Relaxed point defects in Cd2SnO4 (R-3)

Each is one defect in a periodic cell, named by the atoms that it adds and removes. Nearby atoms may have rearranged, and its site needn't be the most stable one. Unless it was free, the lattice is the bulk crystal's, which may come from another functional.

O in place of one Cd atom (Cd23O49Sn12, charge -2), loosely relaxed in r2SCAN:
84
Lattice="7.5664 -4.3685 6.4854 -7.5664 -4.3685 6.4854 0 -8.737 -6.4854" pbc="T T T"
O -1.215 -8.136 -2.846
Cd -1.596 -10.344 -2.58
Cd 3.261 -9.353 -2.614
Cd 0.797 -3.334 -0.983
Cd -5.169 -10.771 -0.893
O -0.012 -5.45 -0.922
Cd 4.462 -12.191 -0.822
Cd 1.123 -11.752 -0.761
O 2.847 -10.429 -0.771
O -2.845 -10.271 -0.803
Cd 1.812 -6.494 -0.777
Cd -3.165 -8.101 -0.541
O 2.632 -13.034 0.552
O -5.001 -8.864 0.586
O -0.527 -11.575 0.679
Sn -2.509 -11.527 0.749
O 2.657 -7.838 0.728
Sn -1.174 -5.181 0.692
O 2.442 -4.297 0.675
Sn 3.783 -9.486 0.763
O -1.928 -7.001 0.831
O -4.613 -11.766 1.035
O -0.368 -3.185 0.954
O 4.971 -11.243 1.145
O 2.566 -10.621 2.149
O -2.884 -10.016 2.167
O 0.347 -5.483 2.159
Sn 3.69 -12.412 2.323
Cd 2.448 -6.347 2.261
Sn 1.181 -3.539 2.329
Cd 0.675 -11.953 2.388
Sn -4.98 -10.221 2.405
O -6.842 -9.648 2.404
O -2.498 -4.511 2.438
O 2.094 -1.785 2.421
O 0.038 -14.261 2.542
O 4.35 -14.291 2.464
Cd -3.091 -7.759 2.465
O -4.774 -6.128 2.505
O 4.73 -5.988 2.488
O -2.432 -12.897 2.614
O 4.799 -8.825 2.66
Cd 6.435 -10.39 2.801
O 2.3 -12.935 3.79
O 2.494 -4.439 3.837
O 4.992 -11.854 3.908
O -4.792 -11.573 3.917
O -0.073 -3.089 3.89
O -2.297 -15.469 4.012
Cd 3.05 -9.57 4.011
O -4.699 -8.718 3.961
O 6.993 -6.963 4.014
Cd -0.877 -5.254 4.032
Sn -3.89 -5.126 4.04
Sn 5.047 -7.223 4.095
O -5.078 -3.554 4.064
Sn -1.14 -13.847 4.168
Cd -2.483 -11.039 4.151
O 2.869 -7.385 4.223
O -0.346 -11.859 4.334
O -2.54 -6.749 4.356
O -4.977 -6.32 5.426
O 0.365 -14.185 5.513
O 4.561 -5.699 5.487
O 2.639 -10.851 5.625
Sn 2.452 -5.9 5.624
Sn 1.193 -12.296 5.729
Sn -3.665 -7.987 5.698
O 0.489 -5.624 5.66
O -2.444 -13.06 5.816
O -2.558 -9.623 5.755
O 4.969 -8.592 5.844
O -2.707 -4.414 5.874
O 0.221 -11.262 7.116
O 2.565 -7.239 7.14
Cd -1.9 -11.167 7.176
Cd 2.979 -9.349 7.181
Cd -1.088 -5.703 7.184
O -2.781 -7.046 7.281
Cd -4.389 -5.28 7.293
Cd 5.012 -6.873 7.424
Cd 1.027 -11.791 9.053
Cd -3.103 -8.208 9.066
Cd 2.045 -6.37 9.078

O in place of one Cd atom (Cd23O49Sn12, charge +1, atomic moments summing to 0.9 μB), loosely relaxed in r2SCAN:
84
Lattice="7.5664 -4.3685 6.4854 -7.5664 -4.3685 6.4854 0 -8.737 -6.4854" pbc="T T T"
Cd -2.127 -11.152 -2.612
Cd 3.152 -9.359 -2.583
O -1.6 -7.145 -2.205
O -0.994 -5.993 -2.015
Cd 4.423 -12.191 -0.898
Cd -5.155 -10.756 -0.882
Cd 1.043 -11.753 -0.751
O 2.793 -10.489 -0.765
O -2.775 -10.24 -0.769
Cd -3.255 -8.133 -0.77
Cd 2.147 -6.244 -0.752
O -0.186 -5.982 -0.818
Cd 0.729 -2.989 -0.839
O 2.235 -4.268 0.463
O 2.628 -13.113 0.594
O -5.044 -8.882 0.607
O 2.526 -7.867 0.698
O -2.545 -6.674 0.683
O -0.53 -11.738 0.753
Sn -2.5 -11.52 0.762
Sn 3.653 -9.49 0.779
Sn -1.339 -5.115 0.819
O -4.607 -11.811 1.009
O -0.407 -3.229 1.001
O 4.941 -11.218 1.053
O 0.25 -5.609 2.063
Sn 3.767 -12.485 2.181
O 2.609 -10.713 2.2
O -2.913 -10.021 2.165
O 5.093 -13.916 2.396
Cd 0.76 -11.957 2.446
Sn -5.015 -10.308 2.408
Cd -3.247 -7.787 2.362
Cd 2.339 -6.544 2.353
Sn 1.125 -3.663 2.369
O 4.778 -8.78 2.531
O -4.895 -6.026 2.549
O 4.611 -5.95 2.497
O 2.341 -2.092 2.454
O 0.061 -14.196 2.597
O -6.905 -9.863 2.589
O -2.435 -4.468 2.562
O -2.461 -12.928 2.658
O 2.665 -13.052 3.821
O 2.362 -4.645 3.813
O -4.764 -11.6 3.936
O -4.781 -8.699 3.932
O -0.111 -3.252 3.918
O -2.283 -15.498 3.967
Cd 3.25 -9.667 4.036
Sn 5.032 -7.222 4.035
Sn -3.871 -5.132 4.042
O -4.625 -3.297 3.977
Cd -2.425 -11.036 4.092
O 6.982 -6.986 4.051
Cd -0.786 -5.502 4.09
Sn -1.193 -13.855 4.167
O 2.887 -7.506 4.289
O -2.588 -6.819 4.269
O -0.309 -11.892 4.368
O -4.969 -6.202 5.449
O 4.531 -5.66 5.401
O 0.317 -14.244 5.571
O 2.444 -10.826 5.615
Sn -3.72 -7.957 5.639
Sn 2.459 -5.975 5.627
O -2.913 -9.775 5.748
Sn 1.127 -12.313 5.818
O 5.056 -8.525 5.823
O 0.494 -5.871 5.762
O -2.66 -4.408 5.844
O -2.402 -13.18 5.913
Cd -2.05 -11.117 7.202
Cd 3.068 -9.377 7.169
O 2.807 -7.215 7.214
O -2.768 -7.11 7.21
Cd -1.115 -5.671 7.24
O -0.043 -11.794 7.322
Cd 5.093 -6.652 7.318
Cd -4.313 -5.299 7.369
Cd -0.87 -14.174 7.656
Cd -3.239 -8.167 9.047
Cd 1.911 -6.455 9.01
Cd 1.06 -11.902 9.196

O in place of one Cd atom (Cd23O49Sn12, charge -1, atomic moments summing to 0.9 μB), loosely relaxed in r2SCAN:
84
Lattice="7.5664 -4.3685 6.4854 -7.5664 -4.3685 6.4854 0 -8.737 -6.4854" pbc="T T T"
Cd -0.962 -5.496 -2.81
O -2.137 -7.521 -2.67
Cd 3.257 -9.331 -2.578
O -1.054 -8.343 -2.627
Cd -1.813 -10.716 -2.549
Cd 4.506 -12.187 -0.885
Cd -5.236 -10.775 -0.868
Cd 0.812 -3.255 -0.931
O 2.892 -10.441 -0.755
O -2.92 -10.23 -0.789
O 0.065 -5.507 -0.835
Cd 1.13 -11.704 -0.745
Cd -3.34 -8.069 -0.706
Cd 2.102 -6.303 -0.733
O 2.609 -13.043 0.566
O -5.064 -8.777 0.638
Sn -2.527 -11.504 0.747
O -0.543 -11.478 0.664
O 2.938 -7.769 0.727
O -2.143 -6.909 0.687
Sn -1.184 -5.185 0.726
O 2.419 -4.277 0.685
Sn 3.892 -9.528 0.771
O -4.623 -11.776 1.01
O -0.359 -3.196 0.971
O 4.985 -11.291 1.102
O 2.573 -10.633 2.105
Sn 3.721 -12.414 2.235
O -2.956 -9.996 2.169
O 0.32 -5.526 2.17
Cd 0.708 -11.947 2.348
O -6.945 -9.797 2.301
Cd 2.417 -6.373 2.28
O 4.452 -14.255 2.417
Sn -5.055 -10.26 2.4
Cd -3.19 -7.763 2.364
Sn 1.184 -3.568 2.351
O 0.104 -14.19 2.537
O -2.426 -12.912 2.525
O -4.817 -6.096 2.502
O 4.724 -5.957 2.525
O -2.481 -4.476 2.467
O 2.24 -1.894 2.452
O 4.752 -8.882 2.748
O 2.5 -12.892 3.815
O -2.231 -15.49 3.941
O -4.801 -11.58 3.909
Cd 2.849 -9.535 3.946
O 2.47 -4.487 3.859
O -0.051 -3.129 3.907
O -4.85 -8.699 3.985
O 6.942 -7.362 3.973
Sn -3.899 -5.103 4.022
O -5.03 -3.496 4.042
Sn -1.122 -13.84 4.141
Cd -2.45 -11.045 4.085
Sn 4.969 -7.218 4.091
Cd -0.881 -5.31 4.073
O 2.81 -7.383 4.244
O -0.325 -11.82 4.28
O -2.586 -6.786 4.273
O -4.974 -6.268 5.44
O 0.39 -14.143 5.476
O 4.566 -5.695 5.473
O 2.543 -10.807 5.599
Sn -3.684 -7.956 5.643
Sn 2.435 -5.882 5.635
O -2.405 -13.108 5.717
O -2.821 -9.732 5.738
O 0.471 -5.64 5.704
Sn 1.102 -12.247 5.77
O 4.995 -8.619 5.824
O -2.675 -4.384 5.811
O 0.101 -11.224 7.136
O 2.631 -7.222 7.139
Cd -2.031 -11.197 7.175
Cd 3.033 -9.344 7.168
O -2.753 -7.067 7.209
Cd -1.096 -5.691 7.23
Cd -4.346 -5.268 7.319
Cd 5.035 -6.864 7.371
Cd 1.034 -11.858 8.986
Cd -3.172 -8.171 9.019
Cd 2.096 -6.332 9.06

O in place of one Sn atom (Cd24O49Sn11, charge -2), loosely relaxed in r2SCAN:
84
Lattice="7.5664 -4.3685 6.4854 -7.5664 -4.3685 6.4854 0 -8.737 -6.4854" pbc="T T T"
Cd -1.988 -10.976 -2.465
Cd 3.186 -9.28 -2.503
Cd -1.064 -5.652 -2.298
Cd 4.385 -12.249 -0.883
Cd 0.669 -2.953 -0.896
Cd -5.256 -10.825 -0.803
Cd -3.302 -8.169 -0.843
Cd 1.147 -11.911 -0.723
O 2.683 -10.351 -0.706
O -2.953 -10.287 -0.685
Cd 1.868 -6.285 -0.656
O -0.286 -6.988 -0.644
O 2.214 -4.234 0.259
O -2.3 -6.784 0.592
O -0.838 -6.646 0.649
O -0.57 -11.651 0.704
O 2.924 -7.615 0.73
O 2.585 -13.117 0.823
Sn 3.672 -9.466 0.788
O -5.183 -8.898 0.754
Sn -2.546 -11.555 0.851
O 4.934 -11.203 0.974
O -0.134 -2.407 1.016
O -4.687 -11.816 1.122
O 2.573 -10.579 2.21
O -2.956 -10.035 2.221
Cd 0.801 -12.018 2.32
O 0.631 -5.291 2.276
Sn 1.044 -3.366 2.286
Sn 3.846 -12.325 2.381
O 4.941 -8.695 2.369
Cd -3.165 -7.802 2.357
Cd 2.466 -6.316 2.408
O -4.649 -5.983 2.422
O 0.085 -14.265 2.498
O 4.596 -14.164 2.481
Sn -5.119 -10.26 2.464
O 4.738 -5.808 2.543
O 2.566 -2.127 2.53
O -2.504 -12.951 2.619
O -7.107 -10.245 2.63
O -2.477 -4.172 2.873
O -4.891 -8.625 3.796
O 7.076 -7.311 3.845
O 4.834 -11.429 3.868
Cd -0.779 -5.38 3.932
O -0.002 -2.992 3.947
O -2.146 -15.578 4.032
O 2.396 -12.982 3.97
O -4.809 -11.506 4.035
Sn 5.075 -7.163 4.009
Sn -1.154 -13.881 4.064
Cd -2.454 -11.076 4.142
Cd 3.248 -9.652 4.113
Sn -3.897 -5.021 4.062
O -5.171 -3.49 4.089
O -0.322 -11.895 4.247
O 2.929 -7.422 4.236
O -2.571 -6.766 4.235
O 2.67 -4.425 4.326
O 5.134 -8.687 5.385
O -4.973 -6.197 5.38
O 0.289 -14.221 5.537
Sn -3.728 -7.937 5.56
O 4.741 -5.794 5.561
O -2.455 -13.173 5.718
Sn 1.162 -12.283 5.67
O -2.687 -9.619 5.675
Sn 2.556 -5.968 5.717
O 0.54 -5.791 5.661
O 2.464 -10.778 5.806
O -2.741 -4.386 5.925
Cd 3.686 -9.363 7.117
Cd -1.07 -5.743 7.124
O -0.107 -11.827 7.176
Cd -2.197 -11.148 7.168
O 2.869 -7.306 7.192
O -2.793 -7.084 7.156
Cd -4.373 -5.305 7.33
Cd 5.263 -6.914 7.443
Cd -0.852 -14.087 7.491
Cd 1.178 -11.606 8.915
Cd 2.175 -6.312 9.031
Cd -3.204 -8.043 9.06

O in place of one Sn atom (Cd24O49Sn11, charge -4), loosely relaxed in r2SCAN:
84
Lattice="7.5664 -4.3685 6.4854 -7.5664 -4.3685 6.4854 0 -8.737 -6.4854" pbc="T T T"
O 0.425 -6.001 -3.909
O 0.094 -11.287 -2.609
Cd -2.01 -11.091 -2.45
Cd 3.187 -9.316 -2.411
Cd -1.095 -5.868 -2.186
Cd 4.353 -12.265 -0.861
Cd -5.228 -10.793 -0.851
Cd 0.637 -3.216 -0.925
Cd 1.091 -11.98 -0.832
O 0.259 -5.292 -0.751
O -2.927 -10.27 -0.681
Cd 2.021 -6.303 -0.652
O 2.655 -10.404 -0.619
Cd -3.284 -8.135 -0.648
O -2.122 -6.659 0.478
O -0.608 -11.802 0.654
O 2.55 -4.161 0.678
Sn -2.587 -11.573 0.848
Sn 3.681 -9.517 0.844
O -5.197 -8.909 0.755
O 2.928 -7.669 0.754
O 2.519 -13.159 0.859
O -0.1 -2.308 0.933
O 4.916 -11.279 1.029
O -4.725 -11.82 1.083
O -1.369 -7.302 1.626
O -2.997 -10.099 2.217
Cd 0.804 -12.062 2.274
O 2.587 -10.616 2.291
O 4.982 -8.718 2.333
Cd 2.463 -6.163 2.303
O 0.636 -5.125 2.272
Sn 1.059 -3.22 2.258
Sn 3.821 -12.4 2.441
Cd -3.289 -7.857 2.419
O 0.082 -14.3 2.461
O 4.522 -14.264 2.489
Sn -5.165 -10.309 2.474
O -4.689 -6.003 2.45
O 4.713 -5.79 2.503
O -2.491 -12.965 2.623
O 2.621 -2.034 2.573
O -2.512 -4.233 2.865
Cd -0.869 -5.858 3.488
O -4.914 -8.679 3.82
O 4.836 -11.557 3.937
Sn -1.155 -13.919 4.026
O 2.382 -13.025 3.998
O -4.755 -11.568 4.008
Sn 5.064 -7.142 3.966
O -2.121 -15.63 4.063
Cd -2.442 -11.094 4.124
O 2.878 -7.378 4.108
Sn -3.937 -5.057 4.104
O -5.202 -3.514 4.081
O -0.314 -11.911 4.218
Cd 3.218 -9.622 4.167
O -2.652 -6.772 4.335
O 2.667 -4.388 4.347
O 5.012 -8.676 5.292
O -5.036 -6.268 5.415
O 0.283 -14.227 5.514
O 0.499 -5.799 5.452
Sn 2.51 -6.008 5.648
O 4.669 -5.806 5.555
O -2.46 -13.228 5.722
Sn 1.162 -12.29 5.663
O -2.713 -9.651 5.674
Sn -3.707 -7.924 5.69
O 2.437 -10.767 5.836
O -2.839 -4.347 5.891
Cd -1.011 -5.629 6.986
O 2.809 -7.372 7.111
O -0.111 -11.852 7.168
Cd -2.201 -11.184 7.17
Cd 3.815 -9.395 7.191
O -2.66 -6.999 7.168
Cd -4.413 -5.3 7.317
Cd 5.305 -6.88 7.394
Cd -0.853 -14.131 7.475
Cd 1.103 -11.586 8.967
Cd -3.206 -8.006 9.015
Cd 2.155 -6.393 8.966
O -0.532 -11.299 10.338

O in place of one Sn atom (Cd24O49Sn11, charge -1, atomic moments summing to 0.9 μB), loosely relaxed in r2SCAN:
84
Lattice="7.5664 -4.3685 6.4854 -7.5664 -4.3685 6.4854 0 -8.737 -6.4854" pbc="T T T"
Cd -1.957 -10.961 -2.47
Cd 3.186 -9.295 -2.514
Cd -1.11 -5.573 -2.381
Cd 4.372 -12.247 -0.885
Cd -3.388 -8.185 -0.863
Cd 0.645 -2.818 -0.877
Cd -5.263 -10.846 -0.818
Cd 1.143 -11.89 -0.723
O 2.713 -10.371 -0.714
O -2.951 -10.28 -0.696
O -0.134 -6.964 -0.65
Cd 2.177 -6.169 -0.669
O 2.187 -4.143 0.294
O -0.653 -7.061 0.574
O -2.025 -6.919 0.577
O -0.559 -11.576 0.699
O 2.596 -13.091 0.812
Sn -2.537 -11.544 0.843
Sn 3.672 -9.467 0.792
O -5.164 -8.893 0.766
O 2.85 -7.653 0.778
O 4.945 -11.199 0.98
O -0.161 -2.36 1.038
O -4.682 -11.807 1.107
O 2.577 -10.591 2.214
O -2.943 -10.014 2.216
O 0.547 -5.309 2.185
Sn 1.033 -3.385 2.241
Cd 0.789 -11.998 2.323
Sn 3.858 -12.313 2.38
O 4.93 -8.716 2.393
Cd -3.186 -7.812 2.365
Cd 2.406 -6.316 2.438
O -4.609 -6.022 2.41
O 0.086 -14.232 2.504
O 4.574 -14.158 2.51
Sn -5.114 -10.26 2.452
O 4.717 -5.823 2.548
O 2.552 -2.135 2.522
O -2.494 -12.932 2.601
O -7.103 -10.205 2.634
O -2.481 -4.157 2.83
O -4.905 -8.631 3.822
O 4.855 -11.438 3.896
O 7.042 -7.393 3.876
Cd -0.774 -5.363 3.93
O 0.004 -3.037 3.931
O -2.183 -15.55 4.024
O 2.386 -12.964 3.996
O -4.798 -11.53 3.995
Sn 5.035 -7.16 4.035
Sn -3.873 -4.992 4.049
Sn -1.17 -13.866 4.061
Cd -2.439 -11.056 4.131
Cd 3.214 -9.653 4.106
O -2.559 -6.773 4.23
O -0.33 -11.87 4.262
O 2.902 -7.43 4.256
O 2.642 -4.459 4.287
O 5.091 -8.714 5.424
O -4.965 -6.157 5.361
O 0.29 -14.216 5.525
Sn -3.743 -7.891 5.567
O 4.727 -5.792 5.572
O -2.443 -13.147 5.741
Sn 1.148 -12.28 5.677
O -2.929 -9.707 5.727
Sn 2.533 -5.955 5.725
O 0.521 -5.787 5.667
O 2.496 -10.795 5.827
O -2.728 -4.376 5.913
Cd 3.6 -9.322 7.122
Cd -1.072 -5.735 7.138
O -0.088 -11.822 7.201
Cd -2.176 -11.173 7.2
O 2.837 -7.279 7.208
O -2.777 -7.085 7.155
Cd -4.362 -5.292 7.339
Cd -0.845 -14.12 7.464
Cd 5.235 -6.905 7.464
Cd 1.178 -11.644 8.959
Cd 2.166 -6.282 9.046
Cd -3.217 -8.053 9.055
O 2.377 -7.869 10.548

O in place of one Sn atom (Cd24O49Sn11, charge -3, atomic moments summing to 0.9 μB), loosely relaxed in r2SCAN:
84
Lattice="7.5664 -4.3685 6.4854 -7.5664 -4.3685 6.4854 0 -8.737 -6.4854" pbc="T T T"
Cd -2.029 -11.085 -2.451
Cd 3.202 -9.32 -2.453
Cd -1.124 -5.746 -2.402
Cd 4.353 -12.245 -0.871
Cd -5.219 -10.806 -0.855
Cd 0.624 -3.373 -0.868
Cd 1.108 -11.943 -0.782
O -2.915 -10.261 -0.667
Cd -3.305 -8.137 -0.715
Cd 1.959 -6.352 -0.664
O 0.106 -5.478 -0.742
O 2.674 -10.38 -0.645
O -1.961 -6.658 0.497
O 2.472 -4.204 0.599
O -0.608 -11.778 0.675
Sn 3.686 -9.509 0.84
O -5.15 -8.894 0.763
O 2.939 -7.662 0.751
O 2.535 -13.124 0.853
Sn -2.583 -11.575 0.855
O -0.084 -2.347 0.943
O 4.92 -11.26 1.02
O -4.707 -11.822 1.082
O -1.348 -7.276 1.579
O -2.982 -10.072 2.224
Cd 0.801 -12.032 2.299
O 2.576 -10.595 2.281
Cd 2.467 -6.174 2.303
O 0.597 -5.189 2.263
Sn 1.048 -3.275 2.281
Sn 3.82 -12.376 2.425
O 4.981 -8.726 2.353
Cd -3.32 -7.881 2.428
O -4.642 -6.027 2.413
O 0.096 -14.273 2.483
O 4.523 -14.241 2.5
O -7.132 -10.396 2.495
Sn -5.16 -10.312 2.463
O 4.728 -5.788 2.513
O 2.602 -2.063 2.547
O -2.48 -12.951 2.622
O -2.507 -4.241 2.858
Cd -0.838 -5.689 3.7
O -4.969 -8.695 3.829
O 4.839 -11.536 3.926
O 7.032 -7.104 3.887
O 0.055 -2.691 3.904
Sn -1.14 -13.89 4.043
O 2.396 -13.004 4.011
O -4.757 -11.569 4
Sn 5.046 -7.137 3.987
O -2.137 -15.589 4.054
Cd -2.443 -11.092 4.134
O 2.864 -7.369 4.12
Sn -3.931 -5.061 4.091
O -5.191 -3.52 4.067
O -0.3 -11.882 4.244
Cd 3.188 -9.61 4.156
O -2.636 -6.815 4.284
O 2.65 -4.388 4.328
O 4.978 -8.681 5.317
O -5.034 -6.29 5.37
O 0.316 -14.221 5.505
O 0.503 -5.764 5.544
O 4.677 -5.781 5.552
O -2.431 -13.209 5.733
Sn 1.183 -12.284 5.677
O -2.71 -9.65 5.677
Sn -3.72 -7.942 5.675
Sn 2.519 -5.987 5.654
O 2.515 -10.789 5.86
O -2.829 -4.359 5.884
O 2.808 -7.329 7.128
Cd -1.044 -5.631 7.062
O -0.083 -11.834 7.182
Cd -2.18 -11.173 7.176
Cd 3.787 -9.328 7.186
O -2.705 -7.004 7.162
Cd -4.465 -5.305 7.282
Cd -0.855 -14.124 7.418
Cd 5.322 -6.827 7.399
Cd 1.109 -11.568 8.993
Cd -3.198 -8.007 9.024
Cd 2.158 -6.365 8.981

Cd in place of one O atom (Cd25O47Sn12, charge +2), loosely relaxed in r2SCAN:
84
Lattice="7.5664 -4.3685 6.4854 -7.5664 -4.3685 6.4854 0 -8.737 -6.4854" pbc="T T T"
O 1.813 -10.309 -4.052
O -1.989 -9.445 -4.087
Cd 0.108 -8.916 -3.602
O 1.755 -7.519 -2.86
Cd -2.23 -11.2 -2.574
Cd 3.238 -9.281 -2.528
Cd -0.97 -5.573 -2.527
Cd -5.122 -10.681 -0.982
Cd 4.349 -12.133 -0.9
Cd 2.137 -6.407 -0.914
Cd -3.18 -8.066 -0.75
Cd 0.825 -3.333 -0.827
O 2.7 -10.39 -0.727
O -2.782 -10.208 -0.707
O 0.134 -5.587 -0.658
Cd 1.007 -11.739 -0.649
O 2.912 -13.122 0.708
O -5.159 -8.872 0.676
O 2.892 -7.696 0.678
Sn -2.568 -11.504 0.823
Sn 3.718 -9.513 0.79
O -2.348 -6.763 0.807
O 2.457 -4.111 0.823
O -4.678 -11.813 0.918
O -0.587 -11.737 0.881
Sn -1.147 -5.188 0.861
O 5.082 -11.137 0.962
O -0.36 -3.218 1.044
O 2.69 -10.683 2.185
Sn -5.323 -10.332 2.294
O -3.169 -10.076 2.258
Cd 2.43 -6.354 2.302
O 0.37 -5.502 2.28
Sn 4.083 -12.356 2.373
Cd 0.959 -12.069 2.404
Cd -3.335 -7.855 2.39
O 4.873 -8.768 2.54
O -4.814 -5.992 2.521
O 4.801 -5.925 2.498
Sn 1.177 -3.513 2.472
O 0.034 -14.251 2.597
O -2.351 -4.519 2.64
O -2.553 -12.808 2.709
O 2.695 -13.204 3.683
O -5.184 -8.859 3.823
O -2.42 -15.386 3.942
O 4.991 -11.409 3.92
O 2.539 -4.373 3.876
O -4.545 -3.294 3.925
Cd -2.185 -10.866 4.025
O 6.995 -7.521 4.019
Sn 5.029 -7.205 4.039
O -0.102 -3.014 3.966
Sn -1.212 -13.813 4.131
Cd 3.254 -9.679 4.07
Sn -3.826 -5.153 4.069
O 2.908 -7.402 4.247
Cd -0.784 -5.451 4.168
O -0.241 -11.854 4.301
O -2.596 -6.918 4.307
O -4.981 -6.285 5.427
O 4.69 -5.654 5.393
O 0.318 -14.214 5.524
O -2.471 -13.123 5.718
O 2.403 -10.806 5.702
O -3.138 -9.828 5.654
Sn 2.59 -5.885 5.652
Sn 1.088 -12.27 5.827
O 5.098 -8.631 5.789
Sn -3.691 -7.922 5.772
O 0.637 -5.526 5.801
O -2.659 -4.411 5.833
Cd -2.233 -11.26 7.13
Cd 3.29 -9.357 7.15
O 2.924 -7.19 7.19
Cd -1.069 -5.56 7.223
O -0.17 -11.949 7.335
O -2.711 -7.004 7.266
Cd 5.195 -6.645 7.33
Cd -4.371 -5.299 7.363
Cd -0.583 -14.316 7.646
Cd 2.007 -6.352 8.949
Cd 1.038 -11.591 9.105
Cd -3.044 -8.198 9.054

Cd in place of one O atom (Cd25O47Sn12, charge +4), loosely relaxed in r2SCAN:
84
Lattice="7.5664 -4.3685 6.4854 -7.5664 -4.3685 6.4854 0 -8.737 -6.4854" pbc="T T T"
O 1.93 -10.297 -4.106
O -2.057 -9.466 -4.063
Cd 0.088 -9.157 -3.481
O 1.592 -7.439 -2.983
Cd -2.253 -11.26 -2.585
Cd 3.246 -9.293 -2.546
Cd -1.116 -5.522 -2.361
Cd -5.137 -10.717 -0.969
Cd 2.084 -6.446 -0.955
Cd 4.318 -12.106 -0.89
Cd 0.814 -3.316 -0.831
Cd 0.995 -11.777 -0.723
O 2.647 -10.352 -0.739
O -2.81 -10.214 -0.719
Cd -3.086 -8.078 -0.746
O 0.148 -5.549 -0.619
O 2.887 -13.115 0.718
O 2.855 -7.666 0.664
O -0.555 -11.823 0.83
Sn -2.502 -11.516 0.786
Sn 3.601 -9.504 0.808
O -5.358 -9.01 0.846
O -2.315 -6.73 0.8
O -4.604 -11.803 0.942
Sn -1.129 -5.147 0.905
O 2.483 -4.134 0.858
O 5.03 -11.132 0.986
O -0.353 -3.19 1.056
O 2.657 -10.676 2.229
O -3.005 -10.025 2.22
Sn -5.064 -10.385 2.349
Cd 2.444 -6.305 2.281
O 0.393 -5.447 2.318
Sn 4.062 -12.368 2.394
Cd 0.97 -12.11 2.364
Cd -3.311 -7.82 2.367
O 4.869 -8.76 2.506
O -4.781 -6.018 2.514
O 4.794 -5.902 2.485
Sn 1.202 -3.469 2.482
O 0.031 -14.269 2.593
O -2.275 -4.582 2.747
O -2.549 -12.726 2.771
O 2.662 -13.208 3.73
O -5.248 -8.941 3.765
O 4.974 -11.394 3.915
O 2.518 -4.318 3.928
O -4.555 -3.332 3.939
O -0.04 -2.614 3.88
O -2.471 -15.33 3.958
Cd -2.034 -10.775 4.022
O 6.996 -7.6 3.968
Sn 5.037 -7.183 4.01
Sn -1.215 -13.799 4.104
Cd 3.203 -9.676 4.109
Cd -0.768 -5.755 4.138
Sn -3.823 -5.183 4.084
O 2.921 -7.397 4.23
O -0.19 -11.868 4.29
O -2.615 -6.994 4.326
O -4.966 -6.35 5.42
O 4.681 -5.636 5.363
O 0.302 -14.225 5.528
O -3.197 -9.858 5.578
Sn 2.59 -5.884 5.655
O 0.635 -5.512 5.738
O -2.453 -13.138 5.782
Sn 1.123 -12.313 5.811
O 2.529 -10.938 5.769
O 5.104 -8.612 5.797
Sn -3.671 -7.953 5.846
O -2.67 -4.441 5.853
Cd -2.286 -11.202 7.099
Cd 3.294 -9.342 7.157
O 2.935 -7.183 7.193
Cd -1.025 -5.583 7.196
O -0.173 -11.881 7.286
O -2.643 -7.035 7.282
Cd 5.215 -6.583 7.299
Cd -4.313 -5.302 7.323
Cd -0.945 -14.012 7.429
Cd 2.004 -6.382 8.967
Cd 1.059 -11.616 9.071
Cd -3.013 -8.176 9.096

Cd in place of one O atom (Cd25O47Sn12, charge +3, atomic moments summing to 0.6 μB), loosely relaxed in r2SCAN:
84
Lattice="7.5664 -4.3685 6.4854 -7.5664 -4.3685 6.4854 0 -8.737 -6.4854" pbc="T T T"
O 1.883 -10.299 -4.083
O -2.039 -9.475 -4.088
Cd 0.073 -9.118 -3.522
O 1.597 -7.439 -2.967
Cd -2.279 -11.223 -2.601
Cd 3.235 -9.279 -2.546
Cd -1.049 -5.566 -2.421
Cd -5.145 -10.689 -0.966
Cd 2.114 -6.435 -0.953
Cd 4.325 -12.12 -0.901
Cd 0.826 -3.332 -0.836
Cd 1.012 -11.769 -0.689
O 2.648 -10.341 -0.742
O -2.8 -10.207 -0.723
Cd -3.121 -8.071 -0.747
O 0.156 -5.569 -0.628
O 2.884 -13.112 0.689
O 2.875 -7.668 0.662
Sn -2.507 -11.514 0.778
Sn 3.631 -9.51 0.804
O -5.317 -8.974 0.813
O -2.317 -6.745 0.799
O -4.605 -11.805 0.938
O -0.558 -11.828 0.857
Sn -1.126 -5.166 0.885
O 2.487 -4.127 0.852
O 5.035 -11.156 0.973
O -0.347 -3.201 1.041
O 2.662 -10.682 2.216
O -3.031 -10.028 2.209
Sn -5.112 -10.363 2.332
Cd 2.426 -6.335 2.291
O 0.378 -5.463 2.314
Sn 4.071 -12.373 2.375
Cd 0.979 -12.129 2.388
Cd -3.288 -7.814 2.392
O 4.878 -8.775 2.506
O -4.794 -6.012 2.515
O 4.796 -5.917 2.493
Sn 1.198 -3.49 2.475
O 0.017 -14.282 2.619
O -2.331 -4.538 2.681
O -2.556 -12.723 2.801
O 2.687 -13.238 3.681
O -5.203 -8.916 3.782
O -2.489 -15.333 3.946
O 4.987 -11.416 3.907
O 2.526 -4.346 3.913
O -0.072 -2.772 3.91
Cd -2.034 -10.755 4.004
O 7.002 -7.609 3.978
Sn 5.043 -7.206 4.015
O -4.576 -3.323 3.955
Sn -1.23 -13.802 4.132
Cd 3.229 -9.686 4.097
Sn -3.84 -5.17 4.078
O 2.922 -7.41 4.231
Cd -0.8 -5.496 4.172
O -0.199 -11.864 4.301
O -2.605 -6.936 4.332
O -4.976 -6.323 5.432
O 4.687 -5.655 5.365
O 0.297 -14.211 5.547
O -3.159 -9.832 5.587
Sn 2.588 -5.892 5.647
O 2.52 -10.928 5.748
O -2.426 -13.168 5.829
Sn 1.098 -12.288 5.84
O 5.105 -8.641 5.775
Sn -3.666 -7.929 5.827
O 0.634 -5.526 5.766
O -2.649 -4.426 5.83
Cd -2.286 -11.207 7.099
Cd 3.308 -9.354 7.154
O 2.931 -7.192 7.188
Cd -1.026 -5.596 7.214
O -0.178 -11.85 7.31
O -2.677 -7.005 7.294
Cd 5.21 -6.622 7.294
Cd -4.334 -5.293 7.34
Cd -0.887 -14.051 7.506
Cd 1.991 -6.398 8.956
Cd 1.063 -11.625 9.089
Cd -3.025 -8.194 9.088
